Relaxed structures from a DFT study of Al at the coincidence interface of Cu(111) with Ta-terminated rock-salt TaN(111)

They can include metastable forms and reference structures, such as a clean host or a free molecule. Learned potentials proposed many of the starting structures, and made any amorphous part.

A periodic cell (AlCu90N27Ta36), relaxed in r2SCAN with the first 31 atoms held:
154
Lattice="8.849 2.1896 0 -6.3207 6.5687 0 -0.1344 -0.0832 24.7872" pbc="T T T"
N 7.215 2.768 20.003
N 2.068 4.055 20.027
N 5.17 4.877 20.002
N -0.067 6.263 20.035
N 3.069 7.155 19.972
N 1.239 1.227 20.11
N 4.241 1.917 20.127
N -2.952 5.534 20.111
N -0.879 3.367 20.163
Ta 1.726 5.855 21.244
Ta 2.958 0.715 21.276
Ta 5.993 1.456 21.348
Ta 3.802 3.659 21.331
Ta 0.859 2.966 21.392
Ta -4.254 4.325 21.374
Ta -1.238 5.134 21.383
Ta -6.3 6.526 21.372
Ta -2.135 2.138 21.494
Cu 2.815 2.217 23.488
Cu 1.881 4.418 23.471
Cu -4.516 6.466 23.514
Cu 0.386 6.465 23.469
Cu 2.893 6.743 23.49
Cu -1.986 6.762 23.5
Cu 0.352 1.827 23.629
Cu 7.64 2.165 23.6
Cu 5.226 2.514 23.591
Cu -0.539 4.129 23.614
Cu -2.955 4.54 23.603
Cu 4.375 4.782 23.573
Cu -2.065 2.259 23.967
Cu 3.161 3.782 0.807
Cu -0.685 5.909 0.814
Cu 1.846 5.951 0.796
Cu 3.07 8.177 0.818
Cu 1.872 1.542 0.888
Cu 4.34 1.582 0.881
Cu 0.669 3.69 0.902
Cu -3.185 5.99 0.889
Cu 4.397 6.057 0.879
Cu 0.481 8.108 0.888
Cu -0.68 1.524 1.033
Cu -1.905 3.804 1.038
Cu 5.598 3.788 1.017
Cu -4.484 5.246 2.949
Cu 0.582 5.214 2.9
Cu 3.107 5.221 2.893
Cu 1.838 7.404 2.895
Cu 0.606 0.828 2.99
Cu 3.11 0.841 2.998
Cu -0.658 3.027 3.007
Cu 1.875 3.019 2.96
Cu 4.352 3.015 2.988
Cu 6.886 3.005 3.003
Cu -1.951 5.248 2.997
Cu 5.62 5.24 3.004
Cu -0.706 7.388 2.953
Cu -1.955 2.289 5.021
Cu 0.595 2.288 5.04
Cu 5.621 2.273 5.037
Cu 8.169 2.27 5.011
Cu -3.229 4.501 5.037
Cu -0.68 4.494 5.019
Cu 1.845 4.486 4.987
Cu 4.348 4.483 5.019
Cu 0.578 6.657 4.981
Cu 3.097 6.671 4.981
Cu 3.103 2.287 5.083
Cu -4.479 6.673 5.079
Cu -1.957 6.675 5.077
Cu -0.682 1.524 7.039
Cu 5.601 3.743 7.045
Cu -1.953 3.764 7.04
Cu 0.579 8.078 7.048
Cu 0.594 3.76 7.058
Cu 3.074 3.753 7.12
Cu -5.744 5.907 7.117
Cu -0.675 5.947 7.103
Cu 1.842 5.931 7.068
Cu 4.335 5.947 7.064
Cu 1.833 1.555 7.175
Cu 4.365 1.554 7.169
Cu -3.226 5.94 7.162
Cu 6.847 2.942 8.994
Cu -0.664 2.977 9.002
Cu 5.608 5.243 9.022
Cu 0.543 0.718 9.188
Cu 4.289 3.076 9.183
Cu -1.873 5.225 9.159
Cu 0.611 5.206 9.167
Cu 3.088 5.229 9.197
Cu 1.82 7.348 9.193
Cu -0.681 7.426 9.25
Cu 3.099 0.821 9.268
Cu 1.777 3.001 9.258
Cu -4.45 5.161 9.253
Cu -1.979 2.204 10.826
Al -0.409 4.154 11.214
Cu 0.448 1.889 11.302
Cu 7.743 2.154 11.257
Cu 5.344 2.528 11.285
Cu -2.826 4.506 11.27
Cu 4.487 4.837 11.281
Cu 2.926 2.275 11.359
Cu 2.031 4.488 11.377
Cu -4.381 6.503 11.355
Cu 0.489 6.493 11.386
Cu -1.886 6.769 11.369
Cu 3.002 6.794 11.386
Ta -1.932 2.372 13.295
Ta 0.215 0.16 13.463
Ta 6.005 1.515 13.536
Ta 1.024 3.079 13.539
Ta 3.909 3.702 13.522
Ta -4.088 4.549 13.488
Ta 3.105 0.873 13.559
Ta -1.142 5.275 13.558
Ta 1.819 5.948 13.669
N 5.706 3.349 14.639
N -0.333 1.83 14.748
N 3.645 5.476 14.739
N 1.455 7.804 14.716
N -2.4 3.958 14.763
N -4.496 6.202 14.817
N 2.627 2.496 14.945
N 0.419 4.633 14.932
N -1.616 6.907 14.956
Ta 2.27 4.336 16.001
Ta 0.221 6.491 16.009
Ta 7.243 2.805 16.138
Ta 5.221 4.917 16.144
Ta 3.05 7.14 16.135
Ta 1.241 1.204 16.192
Ta 4.472 2.179 16.152
Ta -0.871 3.36 16.206
Ta -2.947 5.563 16.2
N 3.108 0.873 17.186
N 1.025 3.052 17.267
N -1.102 5.266 17.257
N 3.755 3.782 17.459
N 1.733 5.874 17.505
N -0.287 7.973 17.481
N -0.026 -0.035 17.595
N -4.232 4.333 17.587
N -2.11 2.157 17.673
Ta -0.271 1.839 18.712
Ta 2.547 2.353 18.704
Ta 5.402 3.088 18.706
Ta -2.37 4.013 18.707
Ta 0.35 4.537 18.702
Ta -4.468 6.221 18.663
Ta -1.756 6.797 18.703
Ta 3.376 5.326 18.89
Ta 1.252 7.53 18.905

A periodic cell (AlCu90N27Ta36), relaxed in r2SCAN with the first 31 atoms held:
154
Lattice="8.849 2.1896 0 -6.3207 6.5687 0 -0.1344 -0.0832 24.7872" pbc="T T T"
N 7.215 2.768 20.003
N 2.068 4.055 20.027
N 5.17 4.877 20.002
N -0.067 6.263 20.035
N 3.069 7.155 19.972
N 1.239 1.227 20.11
N 4.241 1.917 20.127
N -2.952 5.534 20.111
N -0.879 3.367 20.163
Ta 1.726 5.855 21.244
Ta 2.958 0.715 21.276
Ta 5.993 1.456 21.348
Ta 3.802 3.659 21.331
Ta 0.859 2.966 21.392
Ta -4.254 4.325 21.374
Ta -1.238 5.134 21.383
Ta -6.3 6.526 21.372
Ta -2.135 2.138 21.494
Cu 2.815 2.217 23.488
Cu 1.881 4.418 23.471
Cu -4.516 6.466 23.514
Cu 0.386 6.465 23.469
Cu 2.893 6.743 23.49
Cu -1.986 6.762 23.5
Cu 0.352 1.827 23.629
Cu 7.64 2.165 23.6
Cu 5.226 2.514 23.591
Cu -0.539 4.129 23.614
Cu -2.955 4.54 23.603
Cu 4.375 4.782 23.573
Cu -2.065 2.259 23.967
Cu 3.176 3.79 0.804
Cu -0.67 5.92 0.817
Cu -5.766 5.998 0.818
Cu 1.86 5.961 0.796
Cu 1.885 1.552 0.888
Cu 4.356 1.591 0.881
Cu 0.684 3.702 0.9
Cu -3.17 6 0.887
Cu 4.414 6.067 0.875
Cu 0.497 8.118 0.895
Cu -0.667 1.536 1.035
Cu -1.887 3.816 1.034
Cu 5.612 3.796 1.019
Cu 0.608 5.231 2.902
Cu 3.133 5.238 2.887
Cu -4.459 5.26 2.947
Cu 1.863 7.421 2.899
Cu 0.63 0.845 2.993
Cu 3.135 0.855 2.997
Cu -0.633 3.047 3.007
Cu 1.899 3.035 2.957
Cu 4.376 3.03 2.986
Cu 6.91 3.02 3.007
Cu -1.926 5.264 2.996
Cu 5.648 5.257 3
Cu -0.683 7.403 2.958
Cu -1.919 2.313 5.021
Cu 0.629 2.313 5.042
Cu 5.652 2.293 5.037
Cu 8.202 2.295 5.018
Cu -3.193 4.521 5.037
Cu -0.643 4.519 5.021
Cu 1.882 4.51 4.982
Cu 4.383 4.505 5.009
Cu 0.609 6.684 4.988
Cu 3.13 6.693 4.982
Cu 3.137 2.306 5.076
Cu -4.443 6.691 5.077
Cu -1.924 6.692 5.085
Cu -0.64 1.561 7.047
Cu -1.901 3.795 7.043
Cu 5.642 3.77 7.033
Cu 0.647 3.798 7.056
Cu 3.121 3.777 7.105
Cu -5.704 5.933 7.114
Cu -0.632 5.976 7.122
Cu 1.876 5.964 7.068
Cu 4.377 5.971 7.056
Cu 0.613 8.118 7.059
Cu 1.876 1.579 7.165
Cu 4.403 1.575 7.167
Cu -3.183 5.957 7.175
Cu -0.58 3.037 9.002
Cu 6.892 3.003 9.006
Cu 5.675 5.271 9.005
Cu 0.586 0.751 9.18
Cu 1.835 3.029 9.245
Cu 4.343 3.097 9.169
Cu 0.652 5.236 9.2
Cu -1.819 5.258 9.189
Cu 3.116 5.255 9.171
Cu 1.853 7.388 9.183
Cu 3.138 0.848 9.268
Cu -4.414 5.182 9.257
Cu -0.64 7.466 9.262
Cu -1.858 2.313 10.826
Cu 7.792 2.221 11.231
Al 4.533 4.888 11.228
Cu 0.519 1.954 11.275
Cu 5.424 2.605 11.301
Cu -0.358 4.229 11.26
Cu -2.777 4.577 11.3
Cu -4.362 6.544 11.349
Cu 2.993 2.317 11.363
Cu 2.049 4.512 11.387
Cu 0.523 6.549 11.392
Cu -1.848 6.839 11.37
Cu 3.01 6.842 11.382
Ta -1.996 2.342 13.302
Ta 0.206 0.159 13.45
Ta 5.987 1.508 13.545
Ta 1.014 3.068 13.527
Ta -4.11 4.528 13.501
Ta -1.153 5.262 13.518
Ta 3.091 0.866 13.557
Ta 3.896 3.702 13.572
Ta 1.804 5.939 13.678
N -0.351 1.834 14.724
N 5.7 3.331 14.68
N 1.442 7.8 14.696
N -2.404 3.961 14.751
N 3.628 5.483 14.807
N -4.506 6.198 14.811
N 2.599 2.48 14.948
N 0.383 4.625 14.9
N -1.626 6.888 14.943
Ta 2.218 4.324 15.984
Ta 0.21 6.481 15.998
Ta 7.271 2.801 16.146
Ta 3.031 7.181 16.146
Ta 1.215 1.195 16.175
Ta 4.452 2.166 16.163
Ta -0.878 3.362 16.198
Ta 5.246 4.923 16.155
Ta -2.947 5.559 16.196
N 3.086 0.865 17.18
N 1.013 3.042 17.268
N -1.106 5.267 17.258
N 3.747 3.798 17.428
N 1.732 5.873 17.497
N -0.285 7.973 17.473
N -0.024 -0.028 17.627
N -4.242 4.338 17.573
N -2.107 2.147 17.678
Ta -0.273 1.843 18.718
Ta 2.558 2.361 18.699
Ta 5.388 3.088 18.697
Ta -2.374 4.01 18.706
Ta 0.346 4.539 18.701
Ta -4.462 6.222 18.669
Ta -1.757 6.803 18.701
Ta 3.378 5.321 18.881
Ta 1.249 7.529 18.908

A slab (AlCu91N27Ta36), relaxed in r2SCAN with the first 31 atoms held:
155
Lattice="8.849 2.1896 0 -6.3207 6.5687 0 0 0 35.55" pbc="T T F"
N 3.069 7.155 13.028
N 7.215 2.768 13.059
N 2.068 4.055 13.083
N 5.17 4.877 13.058
N -0.067 6.263 13.091
N 1.239 1.227 13.166
N 4.241 1.917 13.184
N -0.879 3.367 13.219
N -2.952 5.534 13.167
Ta 1.726 5.855 14.301
Ta -3.363 7.284 14.332
Ta 0.859 2.966 14.448
Ta 3.802 3.659 14.387
Ta -1.238 5.134 14.439
Ta 4.595 6.515 14.43
Ta -0.328 8.025 14.405
Ta 2.549 8.716 14.428
Ta 6.714 4.328 14.551
Cu 2.815 2.217 16.544
Cu 1.881 4.418 16.527
Cu 0.386 6.465 16.525
Cu 2.893 6.743 16.546
Cu 5.226 2.514 16.648
Cu 4.375 4.782 16.629
Cu -4.516 6.466 16.57
Cu -1.986 6.762 16.557
Cu 0.352 1.827 16.685
Cu 7.64 2.165 16.657
Cu -0.539 4.129 16.67
Cu -2.955 4.54 16.66
Cu -2.065 2.259 17.023
Al 1.516 1.432 4.501
Ta 0.155 0.116 6.481
Ta -1.932 2.313 6.488
Ta -4.059 4.529 6.52
Ta 3.16 0.864 6.574
Ta 6.036 1.564 6.633
Ta 1.012 3.073 6.564
Ta 3.899 3.729 6.594
Ta -1.099 5.253 6.619
Ta 1.849 5.977 6.761
N -0.308 1.808 7.82
N 5.658 3.345 7.751
N -2.394 3.977 7.819
N 3.709 5.483 7.812
N -4.493 6.211 7.808
N 1.458 7.841 7.859
N 2.616 2.488 7.971
N 0.377 4.551 7.981
N -1.623 6.873 7.986
Ta 2.26 4.349 9.005
Ta 0.217 6.436 8.991
Ta 1.249 1.192 9.209
Ta 4.457 2.161 9.226
Ta 7.249 2.847 9.237
Ta 5.257 4.938 9.223
Ta -2.966 5.554 9.231
Ta 3.1 7.143 9.187
Ta -0.874 3.356 9.278
N 3.098 0.856 10.232
N 1.035 3.048 10.302
N -1.107 5.271 10.306
N 3.754 3.794 10.477
N 1.739 5.883 10.523
N -0.265 7.955 10.487
N 2.512 8.723 10.637
N 4.628 6.527 10.667
N 6.729 4.348 10.779
Ta 2.552 2.362 11.747
Ta -4.457 6.232 11.723
Ta -1.743 6.813 11.749
Ta -0.265 1.846 11.769
Ta 5.397 3.074 11.754
Ta -2.357 4.015 11.771
Ta 0.36 4.536 11.751
Ta 3.379 5.319 11.932
Ta 1.242 7.535 11.942
Cu 1.718 5.875 18.647
Cu 1.741 1.47 18.728
Cu 4.214 1.507 18.72
Cu 3.031 3.706 18.651
Cu -0.813 5.835 18.662
Cu -3.314 5.913 18.729
Cu 4.268 5.975 18.725
Cu 0.359 8.033 18.739
Cu 2.941 8.1 18.665
Cu 0.535 3.62 18.751
Cu -0.809 1.452 18.879
Cu -2.033 3.729 18.881
Cu 5.47 3.71 18.862
Cu 2.982 5.147 20.748
Cu 0.478 0.757 20.833
Cu 2.985 0.768 20.818
Cu 4.227 2.946 20.827
Cu 1.742 2.95 20.801
Cu 0.456 5.147 20.76
Cu -4.606 5.165 20.79
Cu -2.074 5.174 20.839
Cu -0.826 7.322 20.797
Cu 1.718 7.334 20.755
Cu 6.764 2.939 20.858
Cu -0.789 2.958 20.861
Cu 5.5 5.163 20.854
Cu 1.715 4.414 22.845
Cu 0.455 6.602 22.846
Cu 2.98 6.596 22.84
Cu -2.076 2.221 22.899
Cu 0.46 2.218 22.889
Cu 2.977 2.219 22.89
Cu 5.502 2.217 22.886
Cu 8.044 2.212 22.875
Cu -3.342 4.418 22.887
Cu -0.807 4.421 22.881
Cu 4.234 4.41 22.874
Cu -4.598 6.596 22.887
Cu -2.076 6.609 22.893
Cu -0.813 1.488 24.945
Cu -2.077 3.686 24.946
Cu 0.452 3.683 24.934
Cu 2.972 3.685 24.935
Cu 5.501 3.683 24.944
Cu -0.81 5.877 24.937
Cu 1.714 5.872 24.918
Cu 4.24 5.873 24.932
Cu 0.45 8.06 24.934
Cu 2.98 8.054 24.935
Cu 1.714 1.489 24.951
Cu 4.24 1.495 24.953
Cu -3.34 5.873 24.952
Cu 0.448 0.751 27
Cu 2.976 0.755 27.008
Cu -0.815 2.945 26.996
Cu 1.71 2.945 26.998
Cu 4.235 2.948 27.001
Cu 6.766 2.946 26.996
Cu -4.609 5.134 26.999
Cu -2.077 5.137 27.001
Cu 0.45 5.136 26.99
Cu 2.973 5.137 26.99
Cu 5.502 5.138 26.997
Cu -0.815 7.326 26.999
Cu 1.711 7.323 26.99
Cu -2.082 2.214 29.037
Cu 0.446 2.212 29.039
Cu 2.974 2.214 29.044
Cu 5.503 2.215 29.039
Cu 8.031 2.212 29.037
Cu -3.344 4.404 29.04
Cu -0.815 4.403 29.038
Cu 1.711 4.403 29.035
Cu 4.239 4.405 29.038
Cu -4.609 6.591 29.044
Cu -2.079 6.593 29.044
Cu 0.449 6.592 29.036
Cu 2.975 6.592 29.036

A slab (AlCu91N27Ta36), relaxed in r2SCAN with the first 31 atoms held:
155
Lattice="8.849 2.1896 0 -6.3207 6.5687 0 0 0 35.55" pbc="T T F"
N 3.069 7.155 13.028
N 7.215 2.768 13.059
N 2.068 4.055 13.083
N 5.17 4.877 13.058
N -0.067 6.263 13.091
N 1.239 1.227 13.166
N 4.241 1.917 13.184
N -0.879 3.367 13.219
N -2.952 5.534 13.167
Ta 1.726 5.855 14.301
Ta -3.363 7.284 14.332
Ta 0.859 2.966 14.448
Ta 3.802 3.659 14.387
Ta -1.238 5.134 14.439
Ta 4.595 6.515 14.43
Ta -0.328 8.025 14.405
Ta 2.549 8.716 14.428
Ta 6.714 4.328 14.551
Cu 2.815 2.217 16.544
Cu 1.881 4.418 16.527
Cu 0.386 6.465 16.525
Cu 2.893 6.743 16.546
Cu 5.226 2.514 16.648
Cu 4.375 4.782 16.629
Cu -4.516 6.466 16.57
Cu -1.986 6.762 16.557
Cu 0.352 1.827 16.685
Cu 7.64 2.165 16.657
Cu -0.539 4.129 16.67
Cu -2.955 4.54 16.66
Cu -2.065 2.259 17.023
Al 7.177 2.726 4.524
Ta 0.242 0.154 6.457
Ta -1.924 2.393 6.483
Ta -4.024 4.568 6.5
Ta 3.133 0.883 6.601
Ta 1.036 3.073 6.603
Ta 3.94 3.776 6.592
Ta -1.088 5.264 6.624
Ta 6.039 1.559 6.655
Ta 1.899 6.02 6.731
N 5.685 3.367 7.734
N -0.284 1.809 7.837
N 3.709 5.517 7.806
N 1.503 7.848 7.812
N -2.397 4.017 7.857
N -4.467 6.22 7.852
N 2.629 2.496 7.977
N 0.377 4.549 8.01
N -1.645 6.856 8.003
Ta 2.266 4.349 9.005
Ta 0.238 6.452 9.004
Ta 4.468 2.168 9.205
Ta 7.244 2.82 9.197
Ta 5.22 4.914 9.233
Ta 3.062 7.13 9.188
Ta 1.262 1.206 9.263
Ta -0.868 3.36 9.288
Ta -2.948 5.571 9.269
N 3.118 0.872 10.253
N 1.035 3.062 10.319
N -1.09 5.271 10.318
N 3.743 3.774 10.498
N 1.74 5.871 10.537
N -0.276 7.953 10.492
N 2.5 8.729 10.634
N 4.618 6.523 10.654
N 6.735 4.332 10.753
Ta -4.469 6.221 11.716
Ta -0.272 1.845 11.772
Ta 2.543 2.353 11.76
Ta 5.411 3.077 11.755
Ta -2.367 4.005 11.761
Ta 0.359 4.537 11.762
Ta -1.743 6.806 11.759
Ta 3.385 5.319 11.935
Ta 1.242 7.538 11.937
Cu 1.715 5.866 18.647
Cu 1.738 1.46 18.728
Cu 4.211 1.498 18.719
Cu 3.028 3.698 18.651
Cu -0.817 5.825 18.661
Cu -3.318 5.903 18.73
Cu 4.264 5.966 18.727
Cu 0.356 8.024 18.737
Cu 2.938 8.091 18.666
Cu 0.532 3.61 18.751
Cu -0.813 1.442 18.878
Cu -2.038 3.72 18.883
Cu 5.468 3.701 18.861
Cu 2.976 5.132 20.749
Cu 0.472 0.742 20.833
Cu 2.98 0.753 20.819
Cu 1.737 2.935 20.801
Cu 4.223 2.931 20.826
Cu 0.45 5.132 20.76
Cu -4.611 5.15 20.792
Cu -2.079 5.159 20.841
Cu -0.831 7.306 20.796
Cu 1.712 7.318 20.754
Cu -0.794 2.943 20.861
Cu 6.759 2.923 20.857
Cu 5.495 5.148 20.855
Cu 1.708 4.394 22.846
Cu 0.448 6.582 22.846
Cu 2.973 6.576 22.84
Cu -2.083 2.201 22.899
Cu 0.453 2.198 22.89
Cu 2.97 2.199 22.89
Cu 5.495 2.197 22.886
Cu 8.037 2.191 22.875
Cu -3.349 4.399 22.888
Cu -0.814 4.401 22.882
Cu 4.227 4.39 22.875
Cu -4.605 6.576 22.888
Cu -2.083 6.589 22.893
Cu -0.821 1.463 24.946
Cu -2.085 3.661 24.947
Cu 0.443 3.659 24.935
Cu 2.964 3.66 24.936
Cu 5.493 3.659 24.945
Cu 1.706 5.848 24.918
Cu 4.232 5.848 24.933
Cu -0.818 5.852 24.938
Cu 0.442 8.036 24.933
Cu 2.972 8.03 24.935
Cu 1.706 1.465 24.951
Cu 4.232 1.471 24.954
Cu -3.348 5.848 24.953
Cu 0.439 0.724 27
Cu -0.825 2.917 26.996
Cu 1.7 2.918 26.999
Cu 4.226 2.921 27.001
Cu 6.756 2.918 26.996
Cu -4.618 5.106 26.999
Cu -2.086 5.11 27.002
Cu 0.44 5.109 26.991
Cu 2.964 5.109 26.991
Cu 5.493 5.11 26.997
Cu -3.354 7.297 27.008
Cu -0.825 7.299 27
Cu 1.701 7.296 26.99
Cu -2.092 2.185 29.038
Cu 0.436 2.183 29.04
Cu 2.964 2.184 29.044
Cu 5.493 2.186 29.04
Cu 8.021 2.183 29.038
Cu -3.354 4.375 29.041
Cu -0.825 4.374 29.038
Cu 1.701 4.374 29.036
Cu 4.229 4.375 29.039
Cu -4.62 6.562 29.045
Cu -2.089 6.564 29.044
Cu 0.439 6.563 29.037
Cu 2.965 6.563 29.036

A slab (AlCu91N27Ta36), relaxed in r2SCAN with the first 31 atoms held:
155
Lattice="8.849 2.1896 0 -6.3207 6.5687 0 0 0 35.55" pbc="T T F"
N 3.069 7.155 13.028
N 7.215 2.768 13.059
N 2.068 4.055 13.083
N 5.17 4.877 13.058
N -0.067 6.263 13.091
N 1.239 1.227 13.166
N 4.241 1.917 13.184
N -0.879 3.367 13.219
N -2.952 5.534 13.167
Ta 1.726 5.855 14.301
Ta -3.363 7.284 14.332
Ta 0.859 2.966 14.448
Ta 3.802 3.659 14.387
Ta -1.238 5.134 14.439
Ta 4.595 6.515 14.43
Ta -0.328 8.025 14.405
Ta 2.549 8.716 14.428
Ta 6.714 4.328 14.551
Cu 2.815 2.217 16.544
Cu 1.881 4.418 16.527
Cu 0.386 6.465 16.525
Cu 2.893 6.743 16.546
Cu 5.226 2.514 16.648
Cu 4.375 4.782 16.629
Cu -4.516 6.466 16.57
Cu -1.986 6.762 16.557
Cu 0.352 1.827 16.685
Cu 7.64 2.165 16.657
Cu -0.539 4.129 16.67
Cu -2.955 4.54 16.66
Cu -2.065 2.259 17.023
Al 1.508 7.332 4.574
Ta 0.158 0.114 6.509
Ta 6.02 1.537 6.547
Ta -1.942 2.308 6.497
Ta -4.037 4.522 6.463
Ta -1.119 5.247 6.543
Ta 3.123 0.859 6.573
Ta 1.008 3.014 6.615
Ta 3.933 3.721 6.639
Ta 1.825 5.906 6.792
N -0.311 1.807 7.846
N 5.665 3.308 7.773
N -2.391 3.99 7.799
N 3.702 5.515 7.827
N -4.473 6.179 7.797
N 0.364 4.551 7.947
N 1.441 7.796 7.892
N 2.625 2.445 7.977
N -1.612 6.884 7.953
Ta 2.244 4.311 8.991
Ta 0.192 6.413 8.993
Ta 1.266 1.164 9.218
Ta 4.447 2.156 9.231
Ta 7.239 2.857 9.243
Ta 5.247 4.947 9.238
Ta -2.958 5.545 9.224
Ta 3.131 7.167 9.194
Ta -0.877 3.357 9.281
N 3.11 0.841 10.235
N 1.031 3.037 10.296
N -1.107 5.264 10.314
N 3.753 3.796 10.476
N 1.749 5.873 10.502
N -0.261 7.947 10.47
N 2.502 8.729 10.643
N 4.63 6.532 10.67
N 6.733 4.349 10.777
Ta 2.558 2.363 11.745
Ta 5.406 3.06 11.745
Ta -4.466 6.236 11.724
Ta -0.263 1.849 11.771
Ta -2.356 4.013 11.769
Ta 0.368 4.536 11.754
Ta -1.735 6.813 11.753
Ta 3.377 5.317 11.936
Ta 1.241 7.531 11.931
Cu 1.718 5.875 18.647
Cu 1.741 1.47 18.728
Cu 4.215 1.507 18.72
Cu 3.031 3.707 18.652
Cu -0.813 5.835 18.662
Cu -3.314 5.913 18.729
Cu 4.269 5.976 18.725
Cu 0.359 8.034 18.739
Cu 2.941 8.1 18.665
Cu 0.536 3.621 18.751
Cu -0.809 1.452 18.879
Cu -2.033 3.729 18.881
Cu 5.47 3.711 18.862
Cu 2.982 5.148 20.748
Cu 0.478 0.758 20.833
Cu 2.986 0.769 20.818
Cu 4.228 2.947 20.827
Cu 1.743 2.951 20.802
Cu 0.456 5.148 20.76
Cu -4.606 5.166 20.79
Cu -2.073 5.175 20.839
Cu -0.825 7.323 20.797
Cu 1.718 7.335 20.755
Cu 6.764 2.94 20.858
Cu -0.789 2.959 20.861
Cu 5.501 5.165 20.854
Cu 1.715 4.416 22.845
Cu 0.456 6.604 22.846
Cu 2.981 6.598 22.84
Cu -2.075 2.222 22.899
Cu 0.461 2.22 22.889
Cu 2.977 2.22 22.89
Cu 5.502 2.218 22.887
Cu 8.045 2.213 22.875
Cu -3.341 4.42 22.887
Cu -0.807 4.422 22.881
Cu 4.235 4.412 22.874
Cu -4.598 6.597 22.887
Cu -2.075 6.61 22.893
Cu -0.812 1.489 24.946
Cu -2.076 3.687 24.946
Cu 0.453 3.685 24.934
Cu 2.973 3.686 24.936
Cu 5.502 3.685 24.945
Cu -0.809 5.878 24.937
Cu 1.715 5.874 24.918
Cu 4.241 5.874 24.932
Cu 0.451 8.062 24.934
Cu 2.981 8.056 24.935
Cu 1.715 1.491 24.951
Cu 4.241 1.497 24.953
Cu -3.339 5.874 24.952
Cu 0.449 0.753 27
Cu 2.977 0.757 27.008
Cu -0.814 2.946 26.996
Cu 1.71 2.947 26.998
Cu 4.236 2.95 27.001
Cu 6.767 2.947 26.996
Cu -4.608 5.135 26.999
Cu -2.076 5.139 27.001
Cu 0.451 5.138 26.99
Cu 2.974 5.138 26.99
Cu 5.503 5.139 26.997
Cu -0.814 7.328 26.999
Cu 1.712 7.325 26.99
Cu -2.081 2.216 29.037
Cu 0.447 2.213 29.039
Cu 2.975 2.215 29.044
Cu 5.504 2.217 29.039
Cu 8.032 2.214 29.037
Cu -3.343 4.405 29.04
Cu -0.814 4.405 29.038
Cu 1.712 4.405 29.036
Cu 4.239 4.406 29.038
Cu -4.609 6.593 29.044
Cu -2.078 6.595 29.044
Cu 0.45 6.594 29.036
Cu 2.976 6.593 29.036
